Relaxed crystal structures

Cu2SnSeS2 (Cmc21), relaxed in HSE06:
{"group": "Cmc2_1", "cell": {"a": 11.696, "b": 6.778, "c": 6.489}, "sites": [["Cu", "8b", 0.1793, 0.1549, 0], ["Sn", "4a", 0, 0.3119, 0.4645], ["Se", "4a", 0, 0.3168, 0.8666], ["S", "8b", 0.174, 0.1592, 0.3573]]}

HgSnS (P21/m), relaxed in HSE06:
{"group": "P2_1/m", "cell": {"a": 6.436, "b": 3.871, "c": 7.932, "beta": 112.25}, "sites": [["Hg", "2e", 0.0796, 0.25, 0.3694], ["Sn", "2e", 0.2525, 0.25, 0.0067], ["S", "2e", 0.4962, 0.25, 0.8031]]}

HgSnS (Pmn21), relaxed in HSE06:
{"group": "Pmn2_1", "cell": {"a": 3.948, "b": 10.235, "c": 4.321}, "sites": [["Sn", "2a", 0, 0.1444, 0.12], ["S", "2a", 0, 0.8939, 0.0256], ["Hg", "2a", 0, 0.4232, 0.5877]]}

Cu2SnSeS2 (Cc), relaxed in HSE06:
{"group": "Cc", "cell": {"a": 6.79, "b": 11.761, "c": 6.814, "beta": 109.29}, "sites": [["Cu", "4a", 0.368, 0.2635, 0.622], ["Cu", "4a", 0.4138, 0.4178, 0.123], ["Sn", "4a", 0.3624, 0.0945, 0.0928], ["Se", "4a", 0.0169, 0.4089, -0.0042], ["S", "4a", 0.9902, 0.0838, 0.981], ["S", "4a", 0.5093, 0.2567, 0.9807]]}
